Relaxed structures: Fm-3m Rb2O(110) on Cc Ga2Se3(010)

4 cells of Rb2O(110) on 3 of Ga2Se3(010), with [001] along [100]; the film is strained by +0.4% and −1.1% in the plane and +0.4% along its normal. The learned potential PET-MAD placed the film on the substrate, for up to three pairs of terminations. DFT then relaxed up to 6 Å on each side of the interface, with the rest of the substrate held and the rest of the film rigid, and the same atoms of each slab alone.

The interface (48 Ga, 32 O, 64 Rb and 72 Se atoms), relaxed in r2SCAN+rVV10:
216
Lattice="-2.1419 6.3271 0 -17.8313 -6.3271 0 0 0 56" pbc="T T F"
Se -15.631 -0.99 7.36
Se -8.973 -0.99 7.36
Se -4.457 5.337 7.36
Se -17.715 -4.035 7.512
Se -13.199 2.292 7.512
Se -6.541 2.292 7.512
Ga -13.683 0.073 7.967
Ga -7.025 0.073 7.967
Ga -0.367 0.073 7.967
Se -14.54 -4.092 9.345
Se -10.024 2.235 9.345
Se -3.367 2.235 9.345
Ga -12.229 -3.347 9.448
Ga -16.551 -0.25 9.428
Ga -9.893 -0.25 9.428
Ga -3.235 -0.25 9.428
Ga -7.713 2.98 9.448
Ga -1.055 2.98 9.448
Se -18.916 -0.918 9.633
Se -12.258 -0.918 9.633
Se -5.601 -0.918 9.633
Ga -15.561 -3.164 11.371
Se -15.486 -0.834 11.444
Se -8.828 -0.834 11.444
Ga -11.045 3.164 11.371
Ga -4.388 3.164 11.371
Se -4.313 5.493 11.444
Se -17.789 -4.215 11.462
Se -13.273 2.112 11.462
Se -6.615 2.112 11.462
Se -14.466 -4.217 13.305
Se -18.781 -0.83 13.325
Se -12.123 -0.83 13.325
Se -5.466 -0.83 13.325
Se -9.95 2.11 13.305
Se -3.293 2.11 13.305
Ga -12.251 -3.162 13.369
Ga -7.736 3.166 13.369
Ga -1.078 3.165 13.369
Se -15.621 -0.901 15.187
Se -8.963 -0.901 15.187
Se -4.448 5.426 15.187
Ga -15.536 -3.356 15.334
Ga -13.278 -0.193 15.262
Ga -6.62 -0.193 15.262
Ga -11.02 2.971 15.334
Ga -4.362 2.971 15.334
Ga -2.104 6.134 15.262
Se -17.879 -4.064 15.409
Se -13.363 2.263 15.409
Se -6.705 2.263 15.409
Ga -16.651 0.002 17.227
Ga -9.994 0.002 17.227
Ga -3.336 0.002 17.227
Se -14.381 -3.994 17.271
Se -18.866 -1.053 17.291
Se -12.208 -1.053 17.291
Se -5.551 -1.053 17.291
Se -9.865 2.333 17.271
Se -3.208 2.333 17.271
Se -15.537 -1.053 19.138
Se -8.879 -1.053 19.138
Se -4.364 5.274 19.138
Se -17.71 -3.994 19.158
Ga -13.322 0.002 19.202
Ga -6.665 0.002 19.202
Ga -0.007 0.002 19.202
Se -13.194 2.333 19.158
Se -6.537 2.333 19.158
Se -14.55 -4.064 21.02
Se -10.034 2.263 21.02
Se -3.377 2.263 21.02
Ga -12.207 -3.356 21.095
Ga -7.691 2.971 21.095
Ga -1.033 2.971 21.095
Se -18.95 -0.901 21.242
Se -12.292 -0.901 21.242
Se -5.634 -0.901 21.242
Ga -16.607 -0.193 21.167
Ga -9.949 -0.193 21.167
Ga -3.291 -0.193 21.167
Se -17.795 -4.217 23.124
Ga -15.58 -3.162 23.06
Ga -8.923 -3.162 23.06
Se -15.452 -0.83 23.104
Se -8.794 -0.83 23.104
Se -13.279 2.11 23.124
Se -6.621 2.11 23.124
Ga -4.407 3.166 23.06
Se -4.279 5.497 23.104
Se -14.41 -4.216 24.929
Se -12.092 -0.794 24.898
Se -5.475 -0.8 24.905
Ga -12.192 -3.111 25.021
Se -18.766 -0.827 25.038
Se -9.967 2.178 25.038
Ga -7.755 3.215 24.987
Ga -1.099 3.174 25.018
Se -3.329 2.187 25.063
Se -15.403 -0.881 26.71
Ga -15.536 -3.303 26.864
Ga -6.565 -0.226 26.895
Se -17.825 -4.103 27.008
Ga -12.977 -0.138 26.957
Se -13.291 2.313 27.034
Se -6.712 2.26 26.975
Ga -2.13 6.025 26.988
Se -8.96 -0.768 27.059
Ga -10.973 3.143 27.073
Ga -4.44 3.158 27.055
Se -2.34 -0.741 27.16
Ga -16.9 0.056 28.256
Se -14.379 -4.044 28.815
Se -5.604 -1.025 28.913
Se -18.783 -1.03 29.034
Se -12.287 -0.796 29.088
Se -10.079 2.39 29.127
Se -3.625 2.436 29.137
Ga -9.929 -0.041 29.307
Ga -3.538 0.022 29.413
Rb -0.592 1.739 30.343
Rb -6.973 1.852 30.312
Rb -11.303 -3.587 30.604
O -9.16 -0.35 30.881
O -2.92 -0.279 31.026
Rb -15.531 -1.857 31.314
Rb -6.884 -1.814 31.704
Rb -2.974 4.583 31.781
Rb -14.813 -5.002 32.087
Rb -11.726 -0.249 32.234
O -17.098 -3.731 32.32
O -13.126 -2.608 32.258
Rb -3.776 -0.697 33.825
Rb -9.211 0.991 33.99
O -7.875 3.346 34.039
Rb -18.241 -2.316 34.23
Rb -5.088 2.446 34.242
Rb -17.337 -5.533 34.311
Rb -8.649 -2.389 34.318
Rb -12.584 -4.145 34.351
Rb -14.029 -1.088 34.354
O -16.609 -0.019 34.423
O -11.894 1.515 34.373
O -3.486 4.59 34.39
Rb -15.057 -4.795 36.648
O -17.822 -4.004 36.648
Rb -10.6 -3.213 36.648
O -13.364 -2.422 36.648
Rb -16.128 -1.632 36.648
Rb -6.142 -1.632 36.648
O -8.906 -0.841 36.648
Rb -11.671 -0.05 36.648
Rb -1.684 -0.05 36.648
O -4.448 0.741 36.648
Rb -7.213 1.532 36.648
Rb -2.755 3.114 36.648
Rb -17.286 -5.586 39.028
Rb -12.829 -4.004 39.028
Rb -18.357 -2.422 39.028
Rb -8.371 -2.422 39.028
Rb -13.899 -0.841 39.028
Rb -3.913 -0.841 39.028
O -16.664 -0.05 39.028
Rb -9.442 0.741 39.028
O -12.206 1.532 39.028
Rb -4.984 2.323 39.028
O -7.748 3.114 39.028
O -3.29 4.696 39.028
Rb -15.057 -4.795 41.408
O -17.822 -4.004 41.408
Rb -10.6 -3.213 41.408
O -13.364 -2.422 41.408
Rb -16.128 -1.632 41.408
Rb -6.142 -1.632 41.408
O -8.906 -0.841 41.408
Rb -11.671 -0.05 41.408
Rb -1.684 -0.05 41.408
O -4.448 0.741 41.408
Rb -7.213 1.532 41.408
Rb -2.755 3.114 41.408
Rb -17.286 -5.586 43.788
Rb -12.829 -4.004 43.788
Rb -18.357 -2.422 43.788
Rb -8.371 -2.422 43.788
Rb -13.899 -0.841 43.788
Rb -3.913 -0.841 43.788
O -16.664 -0.05 43.788
Rb -9.442 0.741 43.788
O -12.206 1.532 43.788
Rb -4.984 2.323 43.788
O -7.748 3.114 43.788
O -3.29 4.696 43.788
Rb -15.058 -4.78 46.172
Rb -10.6 -3.198 46.172
Rb -16.127 -1.648 46.166
Rb -6.143 -1.617 46.172
Rb -11.669 -0.067 46.166
Rb -1.685 -0.035 46.172
Rb -7.211 1.515 46.166
Rb -2.753 3.097 46.166
O -17.826 -4.005 46.353
O -13.368 -2.424 46.353
O -8.91 -0.842 46.353
O -4.452 0.74 46.353
O -16.675 -0.059 48.308
O -12.217 1.522 48.308
O -7.76 3.104 48.308
O -3.302 4.686 48.308
Rb -17.258 -5.654 48.672
Rb -12.8 -4.072 48.672
Rb -8.342 -2.49 48.672
Rb -18.38 -2.36 48.671
Rb -3.885 -0.908 48.672
Rb -13.922 -0.778 48.671
Rb -9.464 0.804 48.671
Rb -5.007 2.386 48.671

The strained slab of Fm-3m Rb2O(110) alone (32 O and 64 Rb atoms), relaxed in r2SCAN+rVV10:
96
Lattice="-2.1419 6.3271 0 -17.8313 -6.3271 0 0 0 30.24" pbc="T T F"
Rb -15.037 -4.61 6.714
Rb -10.579 -3.028 6.714
Rb -16.057 -1.573 6.713
Rb -6.121 -1.446 6.714
Rb -11.599 0.009 6.713
Rb -1.664 0.136 6.714
Rb -7.141 1.591 6.713
Rb -2.683 3.173 6.713
O -17.78 -3.884 7.039
O -13.322 -2.302 7.039
O -8.864 -0.72 7.039
O -4.406 0.862 7.039
O -16.617 0.073 9.017
O -12.159 1.655 9.017
O -7.702 3.237 9.017
O -3.244 4.819 9.017
Rb -17.24 -5.483 9.185
Rb -12.782 -3.901 9.185
Rb -18.311 -2.281 9.183
Rb -8.324 -2.319 9.185
Rb -13.853 -0.699 9.183
Rb -3.866 -0.737 9.185
Rb -9.395 0.883 9.183
Rb -4.938 2.464 9.183
Rb -15.011 -4.671 11.55
O -17.776 -3.88 11.55
Rb -10.553 -3.089 11.55
O -13.318 -2.298 11.55
Rb -16.082 -1.507 11.55
Rb -6.096 -1.507 11.55
O -8.86 -0.717 11.55
Rb -11.624 0.074 11.55
Rb -1.638 0.074 11.55
O -4.402 0.865 11.55
Rb -7.167 1.656 11.55
Rb -2.709 3.238 11.55
Rb -17.24 -5.462 13.93
Rb -12.782 -3.88 13.93
Rb -18.311 -2.298 13.93
Rb -8.325 -2.298 13.93
Rb -13.853 -0.717 13.93
Rb -3.867 -0.717 13.93
O -16.618 0.074 13.93
Rb -9.396 0.865 13.93
O -12.16 1.656 13.93
Rb -4.938 2.447 13.93
O -7.702 3.238 13.93
O -3.244 4.82 13.93
Rb -15.011 -4.671 16.31
O -17.776 -3.88 16.31
Rb -10.553 -3.089 16.31
O -13.318 -2.298 16.31
Rb -16.082 -1.507 16.31
Rb -6.096 -1.507 16.31
O -8.86 -0.717 16.31
Rb -11.624 0.074 16.31
Rb -1.638 0.074 16.31
O -4.402 0.865 16.31
Rb -7.167 1.656 16.31
Rb -2.709 3.238 16.31
Rb -17.24 -5.462 18.69
Rb -12.782 -3.88 18.69
Rb -18.311 -2.298 18.69
Rb -8.325 -2.298 18.69
Rb -13.853 -0.717 18.69
Rb -3.867 -0.717 18.69
O -16.618 0.074 18.69
Rb -9.396 0.865 18.69
O -12.16 1.656 18.69
Rb -4.938 2.447 18.69
O -7.702 3.238 18.69
O -3.244 4.82 18.69
Rb -15.012 -4.656 21.074
Rb -10.554 -3.074 21.074
Rb -16.081 -1.524 21.068
Rb -6.097 -1.492 21.074
Rb -11.623 0.058 21.068
Rb -1.639 0.089 21.074
Rb -7.165 1.639 21.068
Rb -2.707 3.221 21.068
O -17.78 -3.881 21.255
O -13.322 -2.299 21.255
O -8.864 -0.718 21.255
O -4.406 0.864 21.255
O -16.629 0.065 23.21
O -12.171 1.646 23.21
O -7.713 3.228 23.21
O -3.256 4.81 23.21
Rb -17.212 -5.529 23.574
Rb -12.754 -3.948 23.574
Rb -8.296 -2.366 23.574
Rb -18.334 -2.236 23.573
Rb -3.839 -0.784 23.574
Rb -13.876 -0.654 23.573
Rb -9.418 0.928 23.573
Rb -4.96 2.51 23.573
